Relaxed structures from a DFT study of AlH(N(CH3)2) adsorbed on W(110)

They can include metastable forms and reference structures, such as a clean host or a free molecule. Learned potentials proposed many of the starting structures, and made any amorphous part.

A slab (AlC2H7NW64), relaxed in rev-vdW-DF2 with the first 32 atoms held:
75
Lattice="10.9878 0 0 -3.6626 10.3594 0 0 0 25" pbc="T T F"
W 0 0 6
W 2.747 0 6
W 5.494 0 6
W 8.241 0 6
W -0.916 2.59 6
W 1.831 2.59 6
W 4.578 2.59 6
W 7.325 2.59 6
W -1.831 5.18 6
W 0.916 5.18 6
W 3.663 5.18 6
W 6.41 5.18 6
W -2.747 7.769 6
W 0 7.769 6
W 2.747 7.769 6
W 5.494 7.769 6
W 0.916 1.295 8.243
W 3.663 1.295 8.243
W 6.41 1.295 8.243
W 9.156 1.295 8.243
W 0 3.885 8.243
W 2.747 3.885 8.243
W 5.494 3.885 8.243
W 8.241 3.885 8.243
W -0.916 6.475 8.243
W 1.831 6.475 8.243
W 4.578 6.475 8.243
W 7.325 6.475 8.243
W -1.831 9.064 8.243
W 0.916 9.064 8.243
W 3.663 9.064 8.243
W 6.41 9.064 8.243
W 8.249 0.012 10.468
W 1.834 2.586 10.49
W 4.578 2.588 10.488
W 7.322 2.597 10.489
W 10.069 2.586 10.491
W 0.907 5.167 10.468
W 3.661 5.178 10.494
W 6.403 5.185 10.491
W 9.152 5.181 10.49
W -0.003 7.767 10.494
W 2.743 7.766 10.475
W 5.486 7.775 10.495
W 8.239 7.769 10.488
W -3.655 10.358 10.489
W -0.909 10.354 10.492
W 1.84 10.354 10.494
W 9.164 1.307 12.637
W 0.922 1.298 12.658
W 3.667 1.283 12.662
W 6.401 1.315 12.651
W 0.011 3.9 12.651
W 2.756 3.878 12.667
W 5.493 3.886 12.662
W 8.241 3.892 12.658
W 1.805 6.434 12.659
W -0.925 6.483 12.666
W 4.564 6.455 12.684
W 7.311 6.476 12.662
W 0.902 9.047 12.688
W -1.83 9.064 12.663
W 3.692 9.103 12.716
W 6.433 9.064 12.651
H 3.82 9.182 14.538
Al 2.68 7.814 14.752
H 1.145 6.085 16.4
N 2.519 7.682 16.53
H 3.85 9.257 16.974
C 1.662 6.691 17.159
C 3.217 8.519 17.487
H 2.245 6.005 17.804
H 0.894 7.172 17.795
H 2.505 9.07 18.132
H 3.865 7.917 18.153

A slab (AlC2H7NW64), relaxed in rev-vdW-DF2 with the first 32 atoms held:
75
Lattice="10.9878 0 0 -3.6626 10.3594 0 0 0 25" pbc="T T F"
W 0 0 6
W 2.747 0 6
W 5.494 0 6
W 8.241 0 6
W -0.916 2.59 6
W 1.831 2.59 6
W 4.578 2.59 6
W 7.325 2.59 6
W -1.831 5.18 6
W 0.916 5.18 6
W 3.663 5.18 6
W 6.41 5.18 6
W -2.747 7.769 6
W 0 7.769 6
W 2.747 7.769 6
W 5.494 7.769 6
W 0.916 1.295 8.243
W 3.663 1.295 8.243
W 6.41 1.295 8.243
W 9.156 1.295 8.243
W 0 3.885 8.243
W 2.747 3.885 8.243
W 5.494 3.885 8.243
W 8.241 3.885 8.243
W -0.916 6.475 8.243
W 1.831 6.475 8.243
W 4.578 6.475 8.243
W 7.325 6.475 8.243
W -1.831 9.064 8.243
W 0.916 9.064 8.243
W 3.663 9.064 8.243
W 6.41 9.064 8.243
W -0.001 0.001 10.482
W 5.484 0.011 10.487
W 8.242 -0.001 10.491
W -0.91 2.589 10.486
W 1.848 2.578 10.498
W 4.584 2.59 10.497
W 7.339 2.604 10.461
W -1.828 5.182 10.493
W 0.918 5.172 10.485
W 3.661 5.183 10.485
W 6.405 5.184 10.492
W -0.007 7.751 10.464
W 2.741 7.776 10.492
W 5.484 7.777 10.495
W 8.232 7.77 10.49
W -0.907 10.355 10.497
W 6.459 1.347 12.643
W 8.237 3.878 12.65
W 1.834 6.447 12.649
W -0.926 6.459 12.642
W -1.861 9.053 12.637
W 0.906 1.291 12.657
W 9.179 1.291 12.657
W -0.001 3.88 12.66
W 2.742 3.903 12.656
W 5.495 3.899 12.655
W 4.57 6.49 12.664
W 7.317 6.47 12.664
W 0.888 9.004 12.683
W 3.673 9.082 12.693
W 6.401 9.066 12.664
W 3.628 1.333 12.788
H 0.746 9.024 14.532
Al 5.311 0.191 14.664
N 3.757 1.242 15.116
H 4.91 3.011 15.389
H -1.221 9.946 15.386
H 1.692 1.189 15.645
H 3.148 3.224 15.623
C 2.613 0.594 15.791
C 4 2.537 15.786
H 2.802 0.515 16.878
H 4.122 2.388 16.875

A slab (AlC2H7NW64), relaxed in rev-vdW-DF2 with the first 32 atoms held:
75
Lattice="10.9878 0 0 -3.6626 10.3594 0 0 0 25" pbc="T T F"
W 0 0 6
W 2.747 0 6
W 5.494 0 6
W 8.241 0 6
W -0.916 2.59 6
W 1.831 2.59 6
W 4.578 2.59 6
W 7.325 2.59 6
W -1.831 5.18 6
W 0.916 5.18 6
W 3.663 5.18 6
W 6.41 5.18 6
W -2.747 7.769 6
W 0 7.769 6
W 2.747 7.769 6
W 5.494 7.769 6
W 0.916 1.295 8.243
W 3.663 1.295 8.243
W 6.41 1.295 8.243
W 9.156 1.295 8.243
W 0 3.885 8.243
W 2.747 3.885 8.243
W 5.494 3.885 8.243
W 8.241 3.885 8.243
W -0.916 6.475 8.243
W 1.831 6.475 8.243
W 4.578 6.475 8.243
W 7.325 6.475 8.243
W -1.831 9.064 8.243
W 0.916 9.064 8.243
W 3.663 9.064 8.243
W 6.41 9.064 8.243
W 0.008 0.012 10.469
W -0.919 2.597 10.489
W 1.829 2.586 10.491
W 4.581 2.586 10.49
W 7.324 2.588 10.488
W 0.911 5.181 10.49
W 3.654 5.167 10.468
W 6.408 5.178 10.494
W 9.15 5.185 10.491
W -0.002 7.769 10.488
W 2.743 7.767 10.493
W 5.489 7.766 10.475
W 8.233 7.775 10.495
W -0.908 10.358 10.489
W 1.838 10.354 10.492
W 4.587 10.354 10.494
W 0.923 1.307 12.637
W 3.669 1.298 12.658
W 6.414 1.283 12.662
W 9.148 1.315 12.65
W 0 3.892 12.658
W 2.758 3.9 12.651
W 5.503 3.878 12.667
W 8.24 3.886 12.662
W 4.552 6.434 12.659
W -0.929 6.476 12.662
W 1.822 6.484 12.666
W 7.311 6.455 12.683
W 3.648 9.048 12.688
W -1.808 9.064 12.651
W 0.917 9.064 12.663
W 6.439 9.102 12.717
H 6.583 9.167 14.538
Al 5.406 7.829 14.753
H 3.786 6.178 16.399
N 5.243 7.698 16.531
H 6.661 9.197 16.977
C 4.343 6.747 17.159
C 5.995 8.487 17.489
H 4.895 6.023 17.789
H 3.608 7.26 17.809
H 6.618 7.843 18.14
H 5.32 9.066 18.148

A slab (AlC2H7NW64), relaxed in rev-vdW-DF2 with the first 32 atoms held:
75
Lattice="10.9878 0 0 -3.6626 10.3594 0 0 0 25" pbc="T T F"
W 0 0 6
W 2.747 0 6
W 5.494 0 6
W 8.241 0 6
W -0.916 2.59 6
W 1.831 2.59 6
W 4.578 2.59 6
W 7.325 2.59 6
W -1.831 5.18 6
W 0.916 5.18 6
W 3.663 5.18 6
W 6.41 5.18 6
W -2.747 7.769 6
W 0 7.769 6
W 2.747 7.769 6
W 5.494 7.769 6
W 0.916 1.295 8.243
W 3.663 1.295 8.243
W 6.41 1.295 8.243
W 9.156 1.295 8.243
W 0 3.885 8.243
W 2.747 3.885 8.243
W 5.494 3.885 8.243
W 8.241 3.885 8.243
W -0.916 6.475 8.243
W 1.831 6.475 8.243
W 4.578 6.475 8.243
W 7.325 6.475 8.243
W -1.831 9.064 8.243
W 0.916 9.064 8.243
W 3.663 9.064 8.243
W 6.41 9.064 8.243
W 5.489 0.005 10.485
W 8.242 0.003 10.492
W 1.815 2.596 10.496
W 4.568 2.598 10.492
W 7.319 2.591 10.484
W 10.063 2.583 10.481
W -1.814 5.17 10.497
W 0.925 5.168 10.491
W 3.666 5.196 10.482
W 6.412 5.18 10.484
W -2.743 7.765 10.489
W 0.004 7.767 10.491
W 2.755 7.793 10.461
W 5.498 7.767 10.494
W -3.66 10.354 10.491
W -0.913 10.357 10.485
W 0.911 1.268 12.638
W 9.141 1.278 12.64
W 8.215 3.874 12.647
W 3.66 9.059 12.644
W 3.668 1.277 12.664
W 6.4 1.294 12.658
W 2.788 3.847 12.727
W 5.506 3.882 12.658
W -0.904 6.487 12.664
W 1.839 6.527 12.66
W 4.592 6.475 12.653
W 7.337 6.474 12.656
W -1.829 9.054 12.658
W 0.907 9.081 12.664
W 6.408 9.058 12.665
W -0.043 3.857 12.76
H 2.735 3.736 14.572
Al 1.49 5.062 14.729
N 0.007 3.911 15.085
H 1.137 2.113 15.27
H -1.308 5.561 15.408
H 8.906 3.957 15.527
H -0.622 1.938 15.577
C 0.253 2.597 15.716
C -1.159 4.527 15.754
H 0.433 2.713 16.801
H -1.014 4.531 16.85

A slab (AlC2H7NW64), relaxed in rev-vdW-DF2 with the first 32 atoms held:
75
Lattice="10.9878 0 0 -3.6626 10.3594 0 0 0 25" pbc="T T F"
W 0 0 6
W 2.747 0 6
W 5.494 0 6
W 8.241 0 6
W -0.916 2.59 6
W 1.831 2.59 6
W 4.578 2.59 6
W 7.325 2.59 6
W -1.831 5.18 6
W 0.916 5.18 6
W 3.663 5.18 6
W 6.41 5.18 6
W -2.747 7.769 6
W 0 7.769 6
W 2.747 7.769 6
W 5.494 7.769 6
W 0.916 1.295 8.243
W 3.663 1.295 8.243
W 6.41 1.295 8.243
W 9.156 1.295 8.243
W 0 3.885 8.243
W 2.747 3.885 8.243
W 5.494 3.885 8.243
W 8.241 3.885 8.243
W -0.916 6.475 8.243
W 1.831 6.475 8.243
W 4.578 6.475 8.243
W 7.325 6.475 8.243
W -1.831 9.064 8.243
W 0.916 9.064 8.243
W 3.663 9.064 8.243
W 6.41 9.064 8.243
W 0.006 -0.001 10.485
W 5.499 0.009 10.482
W 8.255 0.009 10.468
W -0.916 2.59 10.49
W 1.834 2.584 10.485
W 4.575 2.593 10.492
W 7.322 2.594 10.493
W 0.911 5.163 10.468
W 3.663 5.181 10.489
W 6.402 5.185 10.497
W 9.152 5.181 10.493
W -0.006 7.761 10.482
W 2.735 7.778 10.489
W 5.493 7.769 10.489
W 8.236 7.772 10.492
W -0.902 10.35 10.503
W 9.151 1.289 12.644
W 0.004 3.892 12.644
W 1.813 6.427 12.635
W 3.701 9.098 12.634
W 0.914 1.296 12.656
W 3.657 1.307 12.666
W 6.402 1.307 12.653
W 2.755 3.876 12.664
W 5.49 3.898 12.663
W 8.242 3.884 12.667
W -0.929 6.478 12.653
W 4.556 6.49 12.697
W 7.311 6.474 12.663
W -1.845 9.066 12.666
W 6.421 9.06 12.664
W 0.893 9.081 12.779
H 0.839 9.12 14.602
Al 2.353 8.044 14.739
H 4.335 6.616 16.18
N 2.65 7.849 16.492
C 3.753 7.055 17.005
H 1.025 9.044 17.109
C 1.846 8.452 17.538
H 3.388 6.226 17.642
H 4.44 7.67 17.617
H 1.403 7.681 18.198
H 2.454 9.121 18.176
